Relaxed structures from a DFT study of these cases:
- butyltrihydroxysilane adsorbed on methylated amorphous SiO2 (a model of SiOCH), with 2.8 Si-CH3 and 1.4 OH per nm²
- the reaction Si(nBu)(OH)3 → C4H11O3Si* + H* (by O-H scission, opening one of the surface's Si-O bonds; Si(nBu)(OH)3 = butyltrihydroxysilane) on methylated amorphous SiO2 (a model of SiOCH), with 2.8 Si-CH3 and 1.4 OH per nm²
- the reaction O-H* + Si(nBu)(OH)3 → O-Si(nBu)(OH)2* + H2O (Si(nBu)(OH)3 = butyltrihydroxysilane) on methylated amorphous SiO2 (a model of SiOCH), with 2.8 Si-CH3 and 1.4 OH per nm²
- the reaction OH* + Si(nBu)(OH)3 → C4H11O3Si* + H2O (Si(nBu)(OH)3 = butyltrihydroxysilane) on methylated amorphous SiO2 (a model of SiOCH), with 2.8 Si-CH3 and 1.4 OH per nm²

They can include metastable forms and reference structures, such as a clean host or a free molecule. Learned potentials proposed many of the starting structures, and made any amorphous part.

A slab (C8H32O59Si30), relaxed in r2SCAN+rVV10 with the first 34 atoms held:
129
Lattice="12.0481 0 0 -0.1842 12.0409 0 0 0 35" pbc="T T F"
H 6.495 8.504 6
H 1.397 2.37 6.221
H 5.891 4.253 6.189
H 11.44 11.547 6.236
O 0.269 11.59 6.618
O 0.771 2.226 6.933
O 8.161 3.645 7.092
H 10.634 4.226 7.212
Si 6.606 3.958 7.436
Si 6.571 8.685 7.449
Si 0.771 0.764 7.654
O 7.192 10.182 7.744
H 2.94 4.14 7.884
Si 9.444 3.98 8.027
O 5.941 2.668 8.148
O 7.549 7.546 8.092
O 5.076 8.57 8.086
O 2.237 0.405 8.21
O 6.488 5.182 8.481
O 9.145 0.083 8.704
O 11.695 0.874 8.784
O 9.067 5.368 8.81
O 3.884 10.753 8.875
O 9.703 2.679 8.951
Si 7.654 6.183 8.968
Si 7.948 10.878 9
Si 3.326 0.06 9.346
Si 10.2 1.178 9.301
Si 4.285 9.267 9.312
O 8.806 9.659 9.647
O 2.968 8.441 9.835
O 6.863 11.426 10.101
O 5.329 9.28 10.562
O 2.308 11.819 10.685
Si 3.006 4.297 9.331
O 2.997 5.892 9.472
O 4.473 1.164 9.662
Si 5.364 2.517 9.67
O 4.375 3.745 9.989
O 1.789 3.6 10.149
O 7.31 6.464 10.518
Si 2.848 7.025 10.582
O 6.533 2.638 10.809
O 10.319 1.083 10.905
Si 9.21 9.482 11.209
O 1.41 6.807 11.303
O 10.695 10.015 11.467
O 11.719 3.25 11.55
O 4.14 7.027 11.578
Si 1.288 3.315 11.665
O 9.022 7.97 11.721
Si 7.095 11.464 11.714
Si 10.462 2.319 11.943
O 9.038 3.149 11.883
Si 4.973 8.396 11.912
Si 7.57 2.417 12.041
Si 7.679 7.092 11.954
Si 2.004 0.3 12.13
O 7.917 0.851 12.058
O 8.191 10.36 12.093
O 1.969 1.933 12.209
O 0.314 11.841 12.33
O 6.411 7.966 12.517
O 1.67 4.578 12.641
O 5.871 11.245 12.748
Si 1.151 6.125 12.758
Si 11.438 10.607 12.773
O 3.967 9.244 12.85
O 8.009 5.97 13.041
O 0.305 9.369 13.271
O 2.74 11.621 13.257
O 10.76 1.801 13.43
O 11.69 6.152 13.36
O 7.057 2.762 13.54
H 9.219 3.885 13.748
O 1.925 7.163 13.762
Si 3.366 10.285 13.934
O 10.39 11.215 13.864
Si 1.139 8.485 14.338
Si 5.975 11.237 14.413
Si 10.311 0.673 14.507
O 9.186 4.285 14.627
Si 8.503 5.769 14.583
H 2.496 2.909 14.734
H 8.28 10.358 14.704
O 8.753 0.993 14.796
H 7.049 9.103 14.759
O 6.208 0.722 14.924
Si 7.368 1.856 14.903
Si 11.298 6.493 14.943
O 2.288 9.491 14.877
O 4.537 10.692 14.943
O 9.707 6.812 14.978
H 4.137 2.378 15.086
C 7.282 10.125 15.064
H 6.236 5.431 15.433
O 0.043 7.895 15.381
C 3.296 2.958 15.475
H 3.609 4.003 15.551
C 7.097 6.032 15.732
H 6.799 7.082 15.707
O 11.177 0.817 15.848
H 11.476 4.188 15.781
H 1.729 0.799 15.916
H 0.924 5.108 16.031
C 11.88 5.16 16.063
H 7.278 10.168 16.156
H 11.351 12.03 16.231
H 3.33 0.347 16.482
C 7.234 2.753 16.494
H 6.311 3.333 16.545
H 11.702 9.686 16.639
C 2.439 0.933 16.739
H 8.082 3.403 16.69
C 2.824 2.408 16.814
H 7.353 5.785 16.762
H 2.696 9.577 16.845
O -0.001 10.561 16.854
H 11.594 5.368 17.097
H 1.956 2.979 17.165
H 7.188 1.993 17.278
H 3.603 2.535 17.574
O 2.381 9.627 17.755
C 1.822 0.415 18.045
Si 1.158 10.673 18.038
H 0.935 1.01 18.293
H 2.524 0.565 18.874
O 0.536 10.233 19.484
H 0.923 9.456 19.889

A slab (C8H32O59Si30), relaxed in r2SCAN+rVV10 with the first 34 atoms held:
129
Lattice="12.0481 0 0 -0.1842 12.0409 0 0 0 35" pbc="T T F"
H 6.495 8.504 6
H 1.397 2.37 6.221
H 5.891 4.253 6.189
H 11.44 11.547 6.236
O 0.269 11.59 6.618
O 0.771 2.226 6.933
O 8.161 3.645 7.092
H 10.634 4.226 7.212
Si 6.606 3.958 7.436
Si 6.571 8.685 7.449
Si 0.771 0.764 7.654
O 7.192 10.182 7.744
H 2.94 4.14 7.884
Si 9.444 3.98 8.027
O 5.941 2.668 8.148
O 7.549 7.546 8.092
O 5.076 8.57 8.086
O 2.237 0.405 8.21
O 6.488 5.182 8.481
O 9.145 0.083 8.704
O 11.695 0.874 8.784
O 9.067 5.368 8.81
O 3.884 10.753 8.875
O 9.703 2.679 8.951
Si 7.654 6.183 8.968
Si 7.948 10.878 9
Si 3.326 0.06 9.346
Si 10.2 1.178 9.301
Si 4.285 9.267 9.312
O 8.806 9.659 9.647
O 2.968 8.441 9.835
O 6.863 11.426 10.101
O 5.329 9.28 10.562
O 2.308 11.819 10.685
Si 3.019 4.298 9.331
O 2.977 5.888 9.494
O 4.467 1.17 9.665
Si 5.369 2.517 9.673
O 4.392 3.756 9.986
O 1.815 3.562 10.138
O 7.293 6.468 10.511
Si 2.832 7.031 10.598
O 6.532 2.624 10.82
O 10.332 1.086 10.901
Si 9.203 9.473 11.213
O 1.396 6.807 11.326
O 11.72 3.276 11.519
O 10.682 10.012 11.491
Si 1.288 3.32 11.646
O 4.125 7.038 11.593
O 9.012 7.959 11.714
Si 7.103 11.467 11.712
Si 10.465 2.339 11.916
O 9.042 3.16 11.85
Si 7.664 7.088 11.949
Si 4.965 8.406 11.92
Si 7.586 2.411 12.04
Si 2.001 0.28 12.133
O 7.946 0.846 12.054
O 8.179 10.347 12.095
O 1.924 1.925 12.241
O 0.318 11.812 12.335
O 6.404 7.969 12.519
O 1.691 4.57 12.631
O 5.874 11.267 12.743
Si 1.149 6.116 12.785
Si 11.433 10.59 12.801
O 3.974 9.259 12.867
O 7.976 5.949 13.022
O 0.286 9.342 13.292
O 2.744 11.628 13.268
O 10.773 1.826 13.4
O 11.707 6.088 13.419
O 7.113 2.743 13.552
H 9.245 3.914 13.748
O 1.937 7.156 13.775
O 10.411 11.243 13.89
Si 3.354 10.283 13.965
H 1.533 2.254 14.199
Si 1.134 8.473 14.371
Si 5.987 11.232 14.405
Si 10.365 0.712 14.513
O 9.166 4.297 14.63
Si 8.481 5.783 14.566
H 4.614 1.793 14.749
O 4.161 2.646 14.725
H 8.29 10.358 14.687
O 8.805 0.978 14.846
H 7.062 9.1 14.757
O 6.244 0.723 14.925
Si 7.427 1.856 14.922
O 9.673 6.853 14.908
O 2.27 9.5 14.889
O 4.543 10.723 14.943
Si 11.26 6.494 14.981
H 3.187 5.104 15.088
C 7.294 10.124 15.052
O 1.534 2.327 15.162
H 6.232 5.392 15.433
O 0.047 7.863 15.396
H 0.056 1.416 15.713
C 7.073 6.028 15.717
H 6.739 7.067 15.675
O 11.271 0.917 15.822
Si 2.943 2.971 15.762
O 2.873 4.604 15.845
H 11.348 4.211 15.888
H 7.297 10.176 16.144
C 11.668 5.2 16.212
H 0.695 5.183 16.394
C 7.275 2.746 16.515
H 6.369 3.351 16.542
H 8.137 3.371 16.731
H 4.04 0.417 16.758
H 7.34 5.809 16.752
H 2.306 0.314 16.964
H 11.167 5.431 17.156
H 7.192 1.985 17.295
C 3.218 0.726 17.414
C 3.126 2.257 17.452
H 4.018 2.681 17.926
H 4.129 10.289 18.043
H 2.277 2.57 18.072
H 2.386 10.2 18.269
C 3.308 10.606 18.692
C 3.425 0.083 18.78
H 4.348 0.474 19.224
H 2.611 0.386 19.448
H 3.456 10.149 19.672

A slab (C8H32O59Si30), relaxed in r2SCAN+rVV10 with the first 34 atoms held:
129
Lattice="12.0481 0 0 -0.1842 12.0409 0 0 0 35" pbc="T T F"
H 6.495 8.504 6
H 1.397 2.37 6.221
H 5.891 4.253 6.189
H 11.44 11.547 6.236
O 0.269 11.59 6.618
O 0.771 2.226 6.933
O 8.161 3.645 7.092
H 10.634 4.226 7.212
Si 6.606 3.958 7.436
Si 6.571 8.685 7.449
Si 0.771 0.764 7.654
O 7.192 10.182 7.744
H 2.94 4.14 7.884
Si 9.444 3.98 8.027
O 5.941 2.668 8.148
O 7.549 7.546 8.092
O 5.076 8.57 8.086
O 2.237 0.405 8.21
O 6.488 5.182 8.481
O 9.145 0.083 8.704
O 11.695 0.874 8.784
O 9.067 5.368 8.81
O 3.884 10.753 8.875
O 9.703 2.679 8.951
Si 7.654 6.183 8.968
Si 7.948 10.878 9
Si 3.326 0.06 9.346
Si 10.2 1.178 9.301
Si 4.285 9.267 9.312
O 8.806 9.659 9.647
O 2.968 8.441 9.835
O 6.863 11.426 10.101
O 5.329 9.28 10.562
O 2.308 11.819 10.685
Si 2.999 4.305 9.333
O 2.998 5.899 9.482
O 4.476 1.161 9.661
Si 5.357 2.519 9.667
O 4.369 3.745 9.986
O 1.777 3.621 10.15
O 7.307 6.475 10.514
Si 2.841 7.03 10.594
O 6.531 2.635 10.806
O 10.327 1.091 10.904
Si 9.214 9.489 11.21
O 1.405 6.82 11.323
O 10.692 10.043 11.471
O 11.738 3.26 11.583
O 4.134 7.038 11.59
Si 1.315 3.33 11.683
O 9.023 7.978 11.724
Si 7.1 11.47 11.709
O 9.041 3.165 11.847
Si 10.466 2.341 11.924
Si 7.676 7.1 11.949
Si 4.968 8.405 11.92
Si 7.58 2.427 12.024
Si 2.018 0.314 12.13
O 7.921 0.856 12.072
O 8.197 10.37 12.096
O 2.007 1.938 12.16
O 0.326 11.856 12.355
O 6.413 7.976 12.519
O 1.715 4.596 12.638
O 5.87 11.242 12.733
Si 1.169 6.128 12.785
Si 11.45 10.615 12.777
O 3.977 9.255 12.873
O 7.999 5.961 13.022
O 0.289 9.365 13.276
O 2.758 11.64 13.262
O 10.701 1.809 13.419
O 11.716 6.113 13.408
O 7.088 2.779 13.531
H 9.252 3.91 13.758
O 1.937 7.187 13.773
O 10.406 11.235 13.881
Si 3.351 10.29 13.955
Si 1.132 8.496 14.358
Si 5.968 11.234 14.392
Si 10.273 0.678 14.481
H 4.478 1.803 14.617
O 9.156 4.289 14.641
Si 8.493 5.786 14.566
H 8.28 10.365 14.715
O 4.008 2.613 14.845
H 7.047 9.116 14.757
O 6.199 0.74 14.865
O 8.743 0.996 14.876
Si 7.357 1.884 14.896
O 9.686 6.842 14.928
O 2.259 9.527 14.887
O 4.533 10.724 14.949
O 1.337 2.463 15
Si 11.282 6.51 14.969
C 7.276 10.138 15.063
H 0.637 1.883 15.329
H 6.239 5.395 15.406
O 0.041 7.894 15.387
H 6.734 7.074 15.642
C 7.071 6.037 15.703
O 11.202 0.825 15.82
Si 2.727 2.507 15.858
H 11.315 4.248 15.895
C 11.725 5.213 16.186
H 7.257 10.179 16.155
H 0.759 5.104 16.281
H 2.568 0.139 16.402
H 3.464 4.528 16.445
C 7.188 2.763 16.494
H 6.238 3.296 16.541
H 10.809 1.298 16.557
H 8.004 3.454 16.69
O 2.791 3.905 16.724
H 7.322 5.831 16.743
H 4.936 0.831 16.989
C 2.792 1.038 16.992
H 11.33 5.487 17.168
H 7.17 2.002 17.278
C 4.123 0.848 17.722
H 1.973 1.12 17.718
H 3.771 10.76 17.885
H 4.316 1.709 18.372
H 6.153 11.347 18.411
C 4.007 11.605 18.54
C 5.374 11.399 19.178
H 3.231 11.623 19.313
H 5.811 0.185 19.846
H 5.419 10.475 19.757

A slab (C8H32O59Si30), relaxed in r2SCAN+rVV10 with the first 34 atoms held:
129
Lattice="12.0481 0 0 -0.1842 12.0409 0 0 0 35" pbc="T T F"
H 6.495 8.504 6
H 1.397 2.37 6.221
H 5.891 4.253 6.189
H 11.44 11.547 6.236
O 0.269 11.59 6.618
O 0.771 2.226 6.933
O 8.161 3.645 7.092
H 10.634 4.226 7.212
Si 6.606 3.958 7.436
Si 6.571 8.685 7.449
Si 0.771 0.764 7.654
O 7.192 10.182 7.744
H 2.94 4.14 7.884
Si 9.444 3.98 8.027
O 5.941 2.668 8.148
O 7.549 7.546 8.092
O 5.076 8.57 8.086
O 2.237 0.405 8.21
O 6.488 5.182 8.481
O 9.145 0.083 8.704
O 11.695 0.874 8.784
O 9.067 5.368 8.81
O 3.884 10.753 8.875
O 9.703 2.679 8.951
Si 7.654 6.183 8.968
Si 7.948 10.878 9
Si 3.326 0.06 9.346
Si 10.2 1.178 9.301
Si 4.285 9.267 9.312
O 8.806 9.659 9.647
O 2.968 8.441 9.835
O 6.863 11.426 10.101
O 5.329 9.28 10.562
O 2.308 11.819 10.685
Si 3.007 4.297 9.331
O 3.006 5.893 9.464
O 4.474 1.163 9.662
Si 5.363 2.517 9.668
O 4.377 3.744 9.989
O 1.794 3.602 10.154
O 7.317 6.463 10.518
Si 2.851 7.021 10.577
O 6.536 2.636 10.802
O 10.321 1.084 10.904
Si 9.21 9.489 11.213
O 1.412 6.796 11.292
O 10.683 10.046 11.486
O 11.732 3.245 11.562
O 4.144 7.025 11.573
Si 1.303 3.314 11.675
O 9.032 7.974 11.719
Si 7.094 11.469 11.711
Si 10.463 2.324 11.938
O 9.04 3.155 11.865
Si 4.984 8.386 11.912
Si 7.575 2.423 12.031
Si 7.694 7.089 11.953
Si 2.014 0.3 12.133
O 7.916 0.853 12.063
O 8.179 10.356 12.096
O 1.986 1.931 12.21
O 0.325 11.844 12.354
O 6.424 7.96 12.515
O 1.692 4.579 12.643
O 5.862 11.255 12.741
Si 1.164 6.123 12.756
Si 11.429 10.626 12.798
O 4.004 9.219 12.892
O 8.026 5.963 13.036
O 2.774 11.597 13.224
O 0.272 9.372 13.3
O 10.727 1.812 13.431
O 11.707 6.131 13.365
O 7.054 2.775 13.527
O 1.937 7.185 13.736
H 9.241 3.881 13.761
Si 3.362 10.27 13.937
O 10.398 11.252 13.895
Si 1.128 8.478 14.345
Si 5.966 11.259 14.398
Si 10.285 0.705 14.534
O 9.153 4.262 14.644
Si 8.505 5.763 14.584
H 8.268 10.381 14.699
O 8.718 0.999 14.817
H 7.028 9.137 14.786
O 6.165 0.758 14.895
Si 7.353 1.888 14.9
Si 11.311 6.472 14.949
O 2.263 9.511 14.884
O 9.72 6.792 14.97
O 4.524 10.727 14.956
C 7.27 10.163 15.07
H 4.36 1.509 15.234
H 6.225 5.471 15.424
O 0.068 7.853 15.39
O 3.565 1.893 15.627
C 7.097 6.052 15.725
H 6.822 7.108 15.698
H 11.429 4.162 15.793
O 11.066 0.892 15.918
O 1.582 0.099 15.963
H 12 0.589 15.964
H 0.906 5.039 16.024
H 1.523 11.185 15.979
C 11.865 5.123 16.066
H 7.276 10.228 16.16
C 7.175 2.77 16.493
H 6.254 3.353 16.523
Si 2.765 1 16.729
H 8.021 3.411 16.722
H 7.344 5.803 16.758
H 4.054 11.386 16.976
H 11.595 5.345 17.101
H 7.098 2.003 17.268
H 1.317 2.833 17.271
O 3.555 11.997 17.529
C 1.902 2.139 17.888
H 0.265 0.814 18.38
H 2.647 2.757 18.401
C 0.979 1.458 18.903
H 11.679 3.114 19.086
H 1.565 0.802 19.556
C 0.199 2.455 19.753
H 10.57 1.161 20.206
H 0.903 3.098 20.293
C 11.301 1.777 20.735
H 10.752 2.505 21.334
H 11.848 1.126 21.419

A slab (C8H32O59Si30), relaxed in r2SCAN+rVV10 with the first 34 atoms held:
129
Lattice="12.0481 0 0 -0.1842 12.0409 0 0 0 35" pbc="T T F"
H 6.495 8.504 6
H 1.397 2.37 6.221
H 5.891 4.253 6.189
H 11.44 11.547 6.236
O 0.269 11.59 6.618
O 0.771 2.226 6.933
O 8.161 3.645 7.092
H 10.634 4.226 7.212
Si 6.606 3.958 7.436
Si 6.571 8.685 7.449
Si 0.771 0.764 7.654
O 7.192 10.182 7.744
H 2.94 4.14 7.884
Si 9.444 3.98 8.027
O 5.941 2.668 8.148
O 7.549 7.546 8.092
O 5.076 8.57 8.086
O 2.237 0.405 8.21
O 6.488 5.182 8.481
O 9.145 0.083 8.704
O 11.695 0.874 8.784
O 9.067 5.368 8.81
O 3.884 10.753 8.875
O 9.703 2.679 8.951
Si 7.654 6.183 8.968
Si 7.948 10.878 9
Si 3.326 0.06 9.346
Si 10.2 1.178 9.301
Si 4.285 9.267 9.312
O 8.806 9.659 9.647
O 2.968 8.441 9.835
O 6.863 11.426 10.101
O 5.329 9.28 10.562
O 2.308 11.819 10.685
Si 3.013 4.293 9.33
O 3.012 5.889 9.463
O 4.474 1.163 9.662
Si 5.367 2.515 9.67
O 4.382 3.744 9.991
O 1.799 3.588 10.145
O 7.314 6.458 10.521
Si 2.851 7.02 10.573
O 6.536 2.631 10.81
O 10.327 1.089 10.904
Si 9.201 9.484 11.213
O 1.406 6.785 11.276
O 10.682 10.024 11.482
O 11.729 3.257 11.551
O 4.137 7.028 11.576
Si 1.301 3.306 11.663
O 9.019 7.972 11.721
Si 7.09 11.471 11.714
Si 10.465 2.332 11.933
O 9.041 3.16 11.868
Si 4.967 8.398 11.915
Si 7.58 2.417 12.036
Si 7.676 7.095 11.955
Si 2.004 0.287 12.134
O 7.932 0.851 12.057
O 8.175 10.355 12.095
O 1.965 1.92 12.214
O 0.318 11.816 12.344
O 6.407 7.966 12.515
O 1.705 4.567 12.631
Si 1.17 6.109 12.738
O 5.857 11.275 12.74
Si 11.429 10.595 12.794
O 3.976 9.244 12.865
O 8.005 5.989 13.061
O 11.713 6.106 13.349
O 0.25 9.335 13.311
O 2.738 11.61 13.26
O 10.749 1.813 13.422
O 7.079 2.765 13.54
O 1.944 7.162 13.722
H 9.205 3.912 13.756
O 10.393 11.226 13.886
Si 3.355 10.274 13.954
Si 1.143 8.457 14.341
Si 5.956 11.253 14.407
Si 10.31 0.688 14.5
O 9.19 4.314 14.635
Si 8.522 5.805 14.596
H 7.034 9.12 14.692
H 8.265 10.38 14.698
O 8.757 0.99 14.819
O 6.204 0.736 14.929
Si 7.371 1.859 14.906
Si 11.335 6.43 14.936
O 2.265 9.485 14.874
O 9.754 6.836 14.962
C 7.262 10.131 15.034
O 4.526 10.709 14.95
O 0.101 7.801 15.394
H 6.272 5.529 15.53
H 11.484 4.095 15.711
O 11.227 0.919 15.807
C 7.162 6.104 15.788
H 6.895 7.164 15.773
H 2.334 0.382 15.986
C 11.859 5.063 16.042
H 0.903 5.025 16.078
H 9.865 8.715 16.071
H 7.258 10.135 16.126
H 11.441 0.163 16.362
C 7.248 2.774 16.489
H 6.337 3.37 16.535
H 0.429 10.688 16.572
H 8.107 3.411 16.677
H 7.463 5.857 16.807
O 9.895 9.38 16.77
C 2.612 0.44 17.042
H 3.668 0.707 17.085
H 11.496 5.255 17.053
H 7.189 2.023 17.281
H 2.777 10.374 17.327
H 2.033 1.256 17.482
C 0.688 10.741 17.638
H 0.959 8.604 17.803
C 2.149 11.162 17.751
H 0.059 11.519 18.092
Si 10.612 8.956 18.173
O 10.336 7.338 18.336
C 0.365 9.388 18.282
H 2.416 11.24 18.811
H 10.65 6.927 19.144
H 0.657 9.405 19.339
H 8.947 9.912 19.327
O 9.903 9.839 19.359

A slab (C8H32O59Si30), relaxed in r2SCAN+rVV10 with the first 34 atoms held:
129
Lattice="12.0481 0 0 -0.1842 12.0409 0 0 0 35" pbc="T T F"
H 6.495 8.504 6
H 1.397 2.37 6.221
H 5.891 4.253 6.189
H 11.44 11.547 6.236
O 0.269 11.59 6.618
O 0.771 2.226 6.933
O 8.161 3.645 7.092
H 10.634 4.226 7.212
Si 6.606 3.958 7.436
Si 6.571 8.685 7.449
Si 0.771 0.764 7.654
O 7.192 10.182 7.744
H 2.94 4.14 7.884
Si 9.444 3.98 8.027
O 5.941 2.668 8.148
O 7.549 7.546 8.092
O 5.076 8.57 8.086
O 2.237 0.405 8.21
O 6.488 5.182 8.481
O 9.145 0.083 8.704
O 11.695 0.874 8.784
O 9.067 5.368 8.81
O 3.884 10.753 8.875
O 9.703 2.679 8.951
Si 7.654 6.183 8.968
Si 7.948 10.878 9
Si 3.326 0.06 9.346
Si 10.2 1.178 9.301
Si 4.285 9.267 9.312
O 8.806 9.659 9.647
O 2.968 8.441 9.835
O 6.863 11.426 10.101
O 5.329 9.28 10.562
O 2.308 11.819 10.685
Si 3.02 4.297 9.331
O 3.006 5.89 9.476
O 4.471 1.166 9.665
Si 5.37 2.515 9.672
O 4.39 3.749 9.989
O 1.814 3.581 10.153
O 7.304 6.463 10.514
Si 2.847 7.025 10.585
O 6.536 2.628 10.815
O 10.323 1.078 10.902
Si 9.201 9.478 11.214
O 1.408 6.788 11.296
O 11.725 3.249 11.529
O 10.678 10.022 11.484
O 4.134 7.037 11.586
Si 1.292 3.317 11.663
O 9.021 7.963 11.717
Si 7.096 11.469 11.713
Si 10.468 2.321 11.928
O 9.046 3.152 11.865
Si 4.979 8.397 11.919
Si 7.584 2.414 12.039
Si 7.68 7.082 11.952
Si 1.995 0.287 12.129
O 7.935 0.848 12.055
O 8.169 10.345 12.097
O 1.951 1.929 12.249
O 0.307 11.831 12.323
O 6.417 7.961 12.517
O 1.67 4.569 12.649
O 5.862 11.28 12.745
Si 1.149 6.123 12.761
Si 11.43 10.603 12.79
O 4.009 9.25 12.89
O 8.003 5.948 13.026
O 2.737 11.611 13.248
O 0.29 9.361 13.282
O 10.767 1.809 13.414
O 11.687 6.129 13.356
O 7.088 2.756 13.545
H 9.251 3.895 13.727
O 1.923 7.169 13.751
O 10.406 11.236 13.884
Si 3.345 10.276 13.952
H 1.68 2.109 14.447
Si 1.127 8.478 14.355
Si 5.962 11.267 14.406
Si 10.333 0.695 14.52
O 9.172 4.264 14.616
Si 8.49 5.752 14.573
H 7.009 9.122 14.736
H 8.25 10.369 14.736
O 8.765 0.956 14.808
O 6.214 0.76 14.917
Si 7.421 1.87 14.916
H 4.729 2.001 14.922
Si 11.283 6.483 14.938
O 2.27 9.494 14.883
O 9.69 6.801 14.953
O 4.503 10.775 14.953
C 7.242 10.136 15.067
O 1.598 1.761 15.342
O 4.082 2.632 15.265
H 6.231 5.371 15.423
O 0.042 7.858 15.378
C 7.075 6.002 15.71
H 6.749 7.043 15.656
H 0.044 1.173 15.777
H 11.403 4.169 15.771
O 11.154 0.902 15.876
H 0.869 5.056 16.028
C 11.827 5.132 16.056
H 7.213 10.157 16.159
Si 2.968 1.974 16.269
H 3.633 11.912 16.343
C 7.301 2.744 16.519
H 6.392 3.341 16.576
H 8.168 3.365 16.726
H 7.333 5.79 16.748
O 3.423 0.549 16.905
H 11.543 5.344 17.089
H 7.236 1.968 17.287
H 2.533 4.129 17.313
H 0.429 2.777 17.659
C 2.569 3.096 17.677
C 1.253 2.742 18.381
H 3.399 3.058 18.391
H 1.292 1.707 18.741
H 0.929 4.704 19.193
H 10.82 3.439 19.452
C 0.924 3.666 19.547
C 11.627 3.341 20.182
H 1.719 3.598 20.297
H 11.608 2.313 20.553
H 11.404 4.004 21.019

A slab (C8H32O59Si30), relaxed in r2SCAN+rVV10 with the first 34 atoms held:
129
Lattice="12.0481 0 0 -0.1842 12.0409 0 0 0 35" pbc="T T F"
H 6.495 8.504 6
H 1.397 2.37 6.221
H 5.891 4.253 6.189
H 11.44 11.547 6.236
O 0.269 11.59 6.618
O 0.771 2.226 6.933
O 8.161 3.645 7.092
H 10.634 4.226 7.212
Si 6.606 3.958 7.436
Si 6.571 8.685 7.449
Si 0.771 0.764 7.654
O 7.192 10.182 7.744
H 2.94 4.14 7.884
Si 9.444 3.98 8.027
O 5.941 2.668 8.148
O 7.549 7.546 8.092
O 5.076 8.57 8.086
O 2.237 0.405 8.21
O 6.488 5.182 8.481
O 9.145 0.083 8.704
O 11.695 0.874 8.784
O 9.067 5.368 8.81
O 3.884 10.753 8.875
O 9.703 2.679 8.951
Si 7.654 6.183 8.968
Si 7.948 10.878 9
Si 3.326 0.06 9.346
Si 10.2 1.178 9.301
Si 4.285 9.267 9.312
O 8.806 9.659 9.647
O 2.968 8.441 9.835
O 6.863 11.426 10.101
O 5.329 9.28 10.562
O 2.308 11.819 10.685
Si 2.929 4.253 9.305
O 4.451 1.177 9.646
Si 5.306 2.543 9.64
O 2.758 5.826 9.594
O 1.734 3.318 9.88
O 4.318 3.772 9.967
O 7.326 6.441 10.528
Si 2.958 7.023 10.627
O 6.452 2.666 10.77
O 10.282 1.141 10.923
Si 9.168 9.506 11.25
Si 1.241 3.154 11.412
O 11.676 3.3 11.361
O 4.345 7.003 11.45
O 8.923 3.267 11.654
O 1.74 6.884 11.705
O 9.033 7.971 11.693
O 10.601 10.041 11.747
Si 7.062 11.534 11.711
Si 10.356 2.5 11.827
Si 5.052 8.398 11.926
Si 7.508 2.515 11.971
Si 7.711 7.075 11.961
Si 1.941 0.23 12.114
O 7.849 0.942 12.098
O 1.88 1.852 12.117
O 8.093 10.368 12.085
H 1.197 8.265 12.205
O 1.878 4.361 12.254
O 0.229 11.881 12.381
O 6.491 8.001 12.533
O 0.95 9.063 12.705
O 5.804 11.34 12.706
Si 1.589 5.784 12.922
O 4.019 9.163 12.915
Si 11.12 10.95 12.985
O 8.067 5.974 13.067
O 2.746 11.603 13.196
O 10.559 2.311 13.425
O 6.95 2.99 13.427
O 0.096 5.861 13.507
H 5.74 4.543 13.641
O 9.901 11.84 13.573
O 5.134 5.278 13.801
Si 3.37 10.285 13.919
H 2.773 3.008 14.111
O 2.666 6.026 14.085
H 9.666 3.916 14.239
Si 0.794 9.157 14.309
O 11.664 10.275 14.375
Si 5.922 11.416 14.366
Si 10.084 1.143 14.465
Si 8.682 5.922 14.581
O 10.018 6.863 14.636
H 7.18 9.395 14.683
O 6.109 0.929 14.805
H 4.316 2.714 14.823
Si 3.84 5.085 14.77
H 8.289 10.757 14.773
Si 7.141 2.184 14.876
O 9.121 4.38 14.887
Si 11.571 6.499 14.91
O 2.229 9.645 14.878
O 4.536 10.778 14.908
O 8.62 1.52 14.989
C 3.397 3.295 14.963
C 7.297 10.416 15.053
O 0.349 7.876 15.157
H 1.918 1.044 15.42
O 11.09 1.074 15.725
H 11.669 0.31 15.793
H 6.532 6.08 15.793
H 7.432 7.596 15.807
C 7.526 6.512 15.875
H 7.215 10.403 16.143
H 3.484 0.83 16.165
H 6.001 3.947 16.222
H 11.533 4.376 16.168
C 2.518 1.33 16.293
C 2.728 2.84 16.264
O 4.079 5.716 16.262
C 6.736 3.159 16.375
H 1.761 3.336 16.386
C 11.849 5.402 16.355
H 4.037 6.67 16.356
H 0.86 5.404 16.62
H 7.636 3.612 16.786
H 7.928 6.281 16.865
H 6.321 2.469 17.114
H 3.334 3.144 17.124
H 11.292 5.77 17.22
C 1.845 0.848 17.57
H 1.518 11.805 17.562
H 0.87 1.322 17.703
H 2.451 1.091 18.446
